Relaxed structures from a DFT study of F on O's site next to interstitial H in Al2O3 (R-3c)

They can include metastable forms and reference structures, such as a clean host or a free molecule. Learned potentials proposed many of the starting structures, and made any amorphous part.

A periodic cell (Al76FHO113), relaxed in r2SCAN:
191
Lattice="4.7594 10.9914 -4.332 7.1392 -9.6175 -4.332 -11.8986 -1.3739 -4.332" pbc="T T T"
O -0.728 -1.494 -11.904
O 1.65 0.107 -11.913
O -0.92 1.368 -11.913
Al 0 -0.003 -11.072
Al 0.011 -2.756 -10.571
Al -2.375 1.373 -10.591
Al 2.377 1.382 -10.595
O -1.651 -5.396 -9.75
O 3.113 -2.82 -9.755
O 0.729 -1.252 -9.751
O 3.306 0.02 -9.752
O -4.027 1.26 -9.757
O 3.111 2.871 -9.754
O -3.826 -4.121 -9.744
O 0.943 -4.144 -9.695
O -1.633 -2.872 -9.726
O -4.021 -1.264 -9.746
O 5.49 -1.258 -9.743
O -1.459 -0.001 -9.745
O 0.727 1.269 -9.75
O 5.489 1.266 -9.746
O -1.651 2.858 -9.743
O -3.84 4.119 -9.743
O 0.918 4.122 -9.749
O -1.651 5.381 -9.744
Al -0.005 -5.578 -8.96
Al -4.753 -5.493 -8.906
Al -2.373 -1.377 -8.901
Al 7.141 -1.375 -8.901
Al 2.376 -1.315 -8.904
Al -4.761 2.738 -8.911
Al -0.003 2.751 -8.905
Al 4.767 2.764 -8.922
Al -2.382 6.865 -8.907
Al -4.764 -8.247 -8.424
Al -2.354 -4.131 -8.415
Al 2.452 -3.99 -8.449
Al -4.754 -0.008 -8.433
Al -0.004 0.011 -8.42
Al 4.771 0.015 -8.423
Al 9.523 -0.002 -8.418
Al -2.382 4.118 -8.421
Al 2.37 4.129 -8.42
Al -4.76 8.238 -8.417
H 1.408 -6.297 -8.122
O -0.928 -9.622 -7.587
O -3.115 -8.359 -7.582
O -5.486 -6.758 -7.58
O -0.739 -6.759 -7.586
O -3.292 -5.493 -7.579
O -0.656 -4.266 -7.564
O -5.483 -4.235 -7.581
O 4.096 -4.193 -7.61
O -3.095 -2.647 -7.579
O 6.426 -2.627 -7.577
O 1.648 -2.532 -7.604
O -5.679 -1.381 -7.591
O -0.92 -1.369 -7.578
O 8.608 -1.373 -7.573
O 3.849 -1.349 -7.578
O -3.109 -0.114 -7.579
O 1.653 -0.065 -7.589
O 6.42 -0.105 -7.583
O -5.484 1.47 -7.609
O -0.735 1.49 -7.578
O 4.036 1.502 -7.588
O 8.791 1.483 -7.586
O -3.307 2.748 -7.575
O 1.454 2.759 -7.582
O 6.221 2.766 -7.605
O -5.492 4.006 -7.579
O -0.733 4.01 -7.579
O 4.036 4.025 -7.6
O 8.801 3.999 -7.568
O -7.86 5.596 -7.563
O -3.109 5.604 -7.576
O 1.643 5.609 -7.575
O -5.681 6.86 -7.563
O -0.925 6.862 -7.581
O -3.108 8.131 -7.58
F 1.805 -4.836 -7.04
Al 2.344 -6.904 -6.805
Al -7.147 1.352 -6.779
Al 7.142 1.384 -6.75
Al -7.139 -6.87 -6.738
Al -2.39 -6.878 -6.746
Al -4.756 -2.751 -6.743
Al 9.519 -2.754 -6.737
Al 0.014 -2.718 -6.72
Al 4.777 -2.728 -6.736
Al -2.386 1.374 -6.736
Al 2.383 1.395 -6.743
Al -4.753 5.482 -6.746
Al -0.003 5.493 -6.736
Al 4.759 5.502 -6.737
Al -2.38 9.618 -6.744
Al 2.381 -9.636 -6.257
Al -4.763 -5.495 -6.255
Al -7.141 -1.389 -6.261
Al -2.384 -1.37 -6.254
Al 2.383 -1.353 -6.259
Al 7.151 -1.371 -6.253
Al -9.526 2.731 -6.265
Al -4.771 2.741 -6.257
Al -0.008 2.75 -6.254
Al 4.761 2.752 -6.269
Al -2.369 6.879 -6.261
Al 7.139 6.871 -6.251
Al 4.759 -5.491 -6.242
Al -0.061 -5.445 -6.189
Al 2.377 6.868 -6.247
O 0.926 -6.825 -5.478
O -6.473 2.575 -5.538
O 3.1 -8.136 -5.428
O 5.685 -6.875 -5.416
O -1.679 -5.595 -5.401
O 7.868 -5.609 -5.414
O -8.793 -4.013 -5.402
O -4.034 -4.013 -5.412
O 5.496 -4.002 -5.41
O -6.22 -2.759 -5.421
O -1.473 -2.736 -5.412
O 3.295 -2.747 -5.422
O -8.793 -1.493 -5.418
O -4.035 -1.492 -5.421
O 0.729 -1.465 -5.412
O 5.494 -1.482 -5.416
O -6.416 0.084 -5.426
O -1.658 0.117 -5.414
O 3.109 0.12 -5.418
O -8.616 1.355 -5.423
O -3.853 1.374 -5.407
O 0.917 1.381 -5.412
O 5.684 1.374 -5.432
O -1.66 2.639 -5.411
O 3.108 2.641 -5.427
O 0.725 4.233 -5.414
O 5.487 4.232 -5.421
O -4.035 4.25 -5.4
O -1.453 5.5 -5.42
O 3.299 5.495 -5.414
O 0.729 6.759 -5.41
O 5.487 6.757 -5.406
O 3.108 8.352 -5.405
O 0.924 9.612 -5.411
O 3.169 -5.624 -5.334
O 0.66 -3.972 -5.31
Al 4.755 -8.246 -4.579
Al -2.393 -4.104 -4.556
Al 2.377 -4.119 -4.569
Al -9.525 -0.01 -4.579
Al -4.77 -0.022 -4.574
Al -0.007 0.009 -4.571
Al 4.761 0.002 -4.581
Al -2.374 4.13 -4.569
Al 2.376 4.12 -4.578
Al 4.757 8.24 -4.563
Al 2.41 -6.854 -4.103
Al -4.766 -2.76 -4.092
Al 4.76 -2.751 -4.088
Al -0.007 -2.74 -4.06
Al -7.141 1.354 -4.108
Al -2.391 1.375 -4.087
Al 2.372 1.37 -4.096
Al -0.001 5.496 -4.086
Al 4.755 5.487 -4.092
O 4.029 -1.266 -3.251
O -3.298 -0.009 -3.251
O 4.025 1.251 -3.265
O 1.643 2.853 -3.253
O 3.819 4.109 -3.274
O 1.649 -5.384 -3.245
O -0.94 -4.114 -3.225
O 3.84 -4.112 -3.233
O -3.116 -2.858 -3.244
O 1.652 -2.851 -3.229
O -5.488 -1.299 -3.246
O -0.734 -1.259 -3.24
O 1.453 0.001 -3.246
O -5.503 1.165 -3.245
O -0.738 1.262 -3.249
O -3.123 2.875 -3.246
O -0.918 4.117 -3.247
O 1.648 5.382 -3.247
Al -2.383 -1.376 -2.402
Al 2.379 -1.372 -2.402
Al -0.005 2.743 -2.408
Al -0.003 -0.004 -1.919
O 0.918 -1.377 -1.072
O -1.652 -0.114 -1.08
O 0.724 1.48 -1.083

A periodic cell (Al76FHO113, charge -2), relaxed in r2SCAN:
191
Lattice="4.7594 10.9914 -4.332 7.1392 -9.6175 -4.332 -11.8986 -1.3739 -4.332" pbc="T T T"
O -0.737 -1.488 -11.915
O 1.666 0.08 -11.89
O -0.918 1.368 -11.912
Al 0.004 -0.01 -11.067
Al -0.019 -2.748 -10.591
Al -2.378 1.375 -10.598
Al 2.382 1.371 -10.564
O -1.655 -5.395 -9.754
O 3.072 -2.831 -9.776
O -4.024 1.271 -9.751
O -1.647 2.857 -9.76
O -3.836 4.114 -9.75
O 0.919 4.123 -9.773
O -1.646 5.381 -9.77
O -3.818 -4.067 -9.728
O 0.887 -4.123 -9.748
O -1.648 -2.855 -9.748
O -4.027 -1.251 -9.75
O 0.715 -1.256 -9.749
O 5.476 -1.255 -9.747
O -1.465 0.002 -9.749
O 3.3 0.009 -9.733
O 0.717 1.258 -9.746
O 5.491 1.267 -9.741
O 3.118 2.861 -9.743
Al -4.792 -5.546 -9.077
Al -0.023 -5.512 -8.905
Al -2.381 -1.377 -8.907
Al 2.368 -1.359 -8.903
Al 7.144 -1.448 -8.927
Al -4.751 2.751 -8.9
Al 0.001 2.763 -8.898
Al 4.758 2.751 -8.899
Al -2.361 6.861 -8.908
Al -4.731 -8.257 -8.37
Al -2.404 -4.125 -8.43
Al 2.275 -4.084 -8.431
Al -4.748 0.002 -8.423
Al -0.013 0.015 -8.418
Al 4.769 0 -8.413
Al 9.501 -0.006 -8.427
Al -2.366 4.129 -8.42
Al 2.369 4.131 -8.419
Al -4.755 8.223 -8.415
O -0.904 -9.635 -7.566
O -5.495 -6.761 -7.613
O -0.739 -6.771 -7.583
O -3.301 -5.509 -7.6
O 1.412 -5.5 -7.585
O -5.489 -4.225 -7.584
O -0.751 -4.233 -7.584
O -3.104 -2.625 -7.58
O 1.575 -2.585 -7.6
O 6.345 -2.562 -7.566
O -5.658 -1.379 -7.584
O -0.937 -1.359 -7.581
O 8.589 -1.386 -7.587
O 3.801 -1.34 -7.573
O -3.107 -0.098 -7.578
O 1.633 -0.086 -7.572
O 6.412 -0.086 -7.577
O -5.472 1.485 -7.58
O -0.737 1.489 -7.576
O 4.037 1.491 -7.576
O 8.793 1.491 -7.582
O 1.468 2.722 -7.632
O -3.302 2.757 -7.582
O 6.223 2.759 -7.582
O -5.486 4.013 -7.581
O -0.728 4.013 -7.599
O 4.03 4.013 -7.582
O 8.803 4.016 -7.597
O -7.878 5.601 -7.585
O -3.128 5.612 -7.61
O 1.661 5.631 -7.621
O -5.695 6.859 -7.58
O -0.926 6.873 -7.603
O -3.107 8.135 -7.582
O -3.09 -8.405 -7.532
O 3.776 -4.1 -7.522
Al 9.494 -2.781 -6.762
Al -7.137 -6.863 -6.746
Al -2.385 -6.873 -6.741
Al 2.369 -6.86 -6.737
Al -4.752 -2.756 -6.746
Al -0.035 -2.74 -6.74
Al 4.673 -2.728 -6.709
Al -7.112 1.36 -6.735
Al -2.379 1.393 -6.722
Al 2.376 1.399 -6.737
Al 7.143 1.383 -6.744
Al -4.759 5.498 -6.741
Al 4.757 5.495 -6.739
Al -2.369 9.61 -6.728
Al 0.017 5.512 -6.633
Al -4.755 -5.488 -6.319
Al -0.009 -5.495 -6.262
Al 4.753 -5.427 -6.344
H 7.01 -4.441 -6.343
Al -7.123 -1.379 -6.252
Al -2.386 -1.361 -6.254
Al 7.118 -1.358 -6.265
Al 2.337 -1.344 -6.254
Al -9.455 2.697 -6.256
Al 4.762 2.753 -6.253
Al -2.388 6.875 -6.271
Al 2.376 6.865 -6.27
Al 7.139 6.862 -6.256
Al 2.383 -9.619 -6.247
Al -4.75 2.759 -6.246
Al -0.009 2.772 -6.246
O 0.844 4.215 -5.596
O 5.74 -6.864 -5.46
O -1.499 5.514 -5.487
O 0.756 6.819 -5.5
O 3.113 -8.134 -5.409
O 0.915 -6.871 -5.417
O -1.648 -5.608 -5.425
O 3.096 -5.611 -5.417
O -8.784 -4.016 -5.41
O -4.028 -4.008 -5.44
O 0.722 -4.007 -5.422
O -6.212 -2.747 -5.417
O -1.464 -2.749 -5.426
O 3.228 -2.674 -5.373
O -8.775 -1.5 -5.406
O -4.027 -1.482 -5.416
O 0.7 -1.474 -5.411
O 5.473 -1.461 -5.406
O -6.38 0.097 -5.411
O -1.651 0.114 -5.404
O 3.114 0.123 -5.41
O -8.531 1.338 -5.375
O -3.843 1.373 -5.416
O 0.924 1.383 -5.398
O 5.691 1.384 -5.412
O -6.395 2.633 -5.406
O -1.68 2.646 -5.415
O 3.125 2.637 -5.415
O 5.502 4.23 -5.417
O -4.062 4.259 -5.413
O 3.325 5.498 -5.421
O 5.496 6.751 -5.41
O 3.113 8.351 -5.419
O 0.916 9.613 -5.413
O 8.035 -5.812 -5.298
O 5.297 -3.959 -5.309
Al 4.778 -8.224 -4.599
Al -2.39 -4.126 -4.581
Al 2.381 -4.112 -4.583
Al -4.741 -0.001 -4.565
Al 0 0.005 -4.558
Al 4.777 0.004 -4.57
Al 2.341 4.142 -4.597
Al 4.75 8.222 -4.568
Al -9.485 -0.03 -4.543
Al -2.422 4.234 -4.528
Al 2.386 -6.861 -4.1
Al -4.757 -2.758 -4.092
Al -0.001 -2.758 -4.093
Al 4.746 -2.737 -4.055
Al 2.429 1.344 -4.09
Al -7.127 1.361 -4.082
Al -2.363 1.406 -4.078
Al 4.76 5.484 -4.091
F -0.153 3.467 -3.681
Al -0.306 5.289 -3.537
O 1.644 -5.389 -3.252
O -0.913 -4.125 -3.256
O -3.093 -2.84 -3.289
O 1.475 -0.038 -3.251
O -3.158 2.842 -3.254
O 1.672 5.328 -3.272
O 3.807 -4.115 -3.218
O 1.638 -2.866 -3.237
O -5.48 -1.267 -3.243
O -0.732 -1.304 -3.236
O 4.038 -1.259 -3.227
O -3.297 0.006 -3.246
O -0.719 1.166 -3.2
O 4.085 1.236 -3.249
O -5.492 1.257 -3.236
O 3.89 4.12 -3.235
O 1.864 2.73 -3.126
Al -2.395 -1.384 -2.411
Al 2.391 -1.39 -2.401
Al 0.175 2.543 -2.283
Al -0.011 -0.094 -1.917
O 0.93 -1.414 -1.073
O -1.658 -0.129 -1.072
O 0.751 1.343 -1.024
